Relaxed structures: Fm-3m Pt(100) on P4/nmm ZrSiS(001)

8 cells of Pt(100) on 5 of ZrSiS(001), with [010] along [120]; the film is strained by +0.7% and +0.7% in the plane and −1.0% along its normal. The learned potential PET-MAD placed the film on the substrate, for up to three pairs of terminations. DFT then relaxed up to 6 Å on each side of the interface, with the rest of the substrate held and the rest of the film rigid, and the same atoms of each slab alone.

The interface (Pt48S20Si20Zr20), relaxed in r2SCAN+rVV10:
108
Lattice="3.5438 7.0876 0 -7.0876 3.5438 0 0 0 40.32" pbc="T T F"
S -5.315 3.546 7.2
S -1.771 3.546 7.2
S 1.773 3.546 7.2
S -1.771 7.09 7.2
S 1.773 7.09 7.2
Zr -3.542 1.774 8.155
Zr 0.002 1.774 8.155
Zr -3.542 5.317 8.155
Zr 0.002 5.317 8.155
Zr -3.542 8.861 8.155
Si -0.002 0.001 10.316
Si -1.772 1.772 10.317
Si -3.546 3.545 10.316
Si -0.002 3.545 10.316
Si -5.316 5.316 10.317
Si -1.772 5.316 10.317
Si 1.772 5.316 10.317
Si -3.546 7.088 10.316
Si -0.002 7.088 10.316
Si -1.772 8.859 10.317
Zr -5.316 3.544 12.478
Zr -1.772 3.544 12.478
Zr 1.772 3.544 12.478
Zr -1.772 7.088 12.478
Zr 1.772 7.088 12.478
S -3.544 1.772 13.362
S 0 1.772 13.362
S -3.544 5.316 13.362
S 0 5.316 13.362
S -3.544 8.86 13.362
S -5.316 3.544 15.344
S -1.772 3.544 15.344
S 1.772 3.544 15.344
S -1.772 7.088 15.344
S 1.772 7.088 15.344
Zr -3.544 1.772 16.228
Zr 0 1.772 16.228
Zr -3.544 5.316 16.228
Zr 0 5.316 16.228
Zr -3.544 8.86 16.228
Si -1.763 1.774 18.411
Si -7.085 3.546 18.415
Si -3.537 3.549 18.401
Si 0.003 3.546 18.434
Si -5.316 5.318 18.424
Si -1.765 5.312 18.412
Si 1.773 5.316 18.431
Si -3.543 7.088 18.42
Si 0.003 7.085 18.407
Si -1.772 8.867 18.398
Zr -1.753 3.549 20.612
Zr -5.313 3.557 20.595
Zr -1.774 7.087 20.592
Zr 1.782 7.084 20.613
Zr 1.767 3.552 20.663
S -3.533 1.781 21.319
S -3.556 5.288 21.408
S -3.476 8.818 21.438
S -0.03 1.76 21.526
S 0.008 5.413 21.537
Pt -6.879 3.731 23.413
Pt -1.563 5.508 23.389
Pt 1.143 6.386 23.441
Pt -2.488 8.139 23.404
Pt -3.318 1.981 23.52
Pt -0.695 2.902 23.465
Pt -4.266 4.615 23.454
Pt -5.134 7.266 23.536
Pt -1.596 1.051 25.434
Pt -5.111 2.881 25.425
Pt -2.436 3.723 25.439
Pt 0.185 4.638 25.448
Pt -6.003 5.495 25.447
Pt -3.307 6.382 25.426
Pt -0.728 7.302 25.406
Pt -4.211 9.075 25.44
Pt -5.111 7.282 27.346
Pt -3.355 1.961 27.358
Pt -0.685 2.837 27.362
Pt -6.885 3.746 27.36
Pt -4.209 4.632 27.363
Pt -1.565 5.514 27.359
Pt 1.073 6.396 27.36
Pt -2.465 8.181 27.362
Pt -1.571 1.081 29.272
Pt -5.115 2.853 29.272
Pt -2.457 3.739 29.272
Pt 0.201 4.625 29.272
Pt -6.001 5.511 29.272
Pt -3.343 6.397 29.272
Pt -0.685 7.283 29.272
Pt -4.229 9.055 29.272
Pt -3.342 1.967 31.211
Pt -0.684 2.853 31.211
Pt -6.886 3.739 31.211
Pt -4.228 4.625 31.211
Pt -1.57 5.511 31.211
Pt 1.088 6.397 31.211
Pt -5.114 7.283 31.211
Pt -2.456 8.169 31.211
Pt -1.571 1.083 33.103
Pt -5.115 2.855 33.103
Pt -2.457 3.741 33.103
Pt 0.201 4.627 33.103
Pt -6.001 5.513 33.103
Pt -3.343 6.399 33.103
Pt -0.685 7.285 33.103
Pt -4.229 9.056 33.103

The strained slab of Fm-3m Pt(100) alone (Pt48), relaxed in r2SCAN+rVV10:
48
Lattice="3.5438 7.0876 0 -7.0876 3.5438 0 0 0 23.04" pbc="T T F"
Pt -3.32 1.978 6.769
Pt -0.662 2.864 6.769
Pt -6.864 3.75 6.769
Pt -4.205 4.636 6.769
Pt -1.548 5.522 6.769
Pt 1.11 6.408 6.769
Pt -5.092 7.294 6.769
Pt -2.434 8.18 6.769
Pt -1.548 1.091 8.64
Pt -5.092 2.864 8.64
Pt -2.434 3.749 8.64
Pt 0.224 4.635 8.64
Pt -5.978 5.521 8.64
Pt -3.32 6.407 8.64
Pt -0.662 7.293 8.64
Pt -4.206 9.065 8.64
Pt -3.32 1.977 10.557
Pt -0.662 2.863 10.557
Pt -6.864 3.749 10.557
Pt -4.206 4.635 10.557
Pt -1.548 5.521 10.557
Pt 1.109 6.407 10.557
Pt -5.092 7.293 10.557
Pt -2.434 8.179 10.557
Pt -1.548 1.091 12.487
Pt -5.092 2.863 12.487
Pt -2.434 3.748 12.487
Pt 0.224 4.635 12.487
Pt -5.978 5.52 12.487
Pt -3.32 6.406 12.487
Pt -0.662 7.292 12.487
Pt -4.206 9.064 12.487
Pt -3.319 1.976 14.427
Pt -0.662 2.862 14.427
Pt -6.863 3.748 14.427
Pt -4.205 4.634 14.427
Pt -1.547 5.52 14.427
Pt 1.11 6.406 14.427
Pt -5.091 7.292 14.427
Pt -2.433 8.178 14.427
Pt -1.548 1.092 16.319
Pt -5.092 2.864 16.319
Pt -2.434 3.75 16.319
Pt 0.224 4.636 16.319
Pt -5.978 5.522 16.319
Pt -3.32 6.408 16.319
Pt -0.662 7.294 16.319
Pt -4.206 9.066 16.319
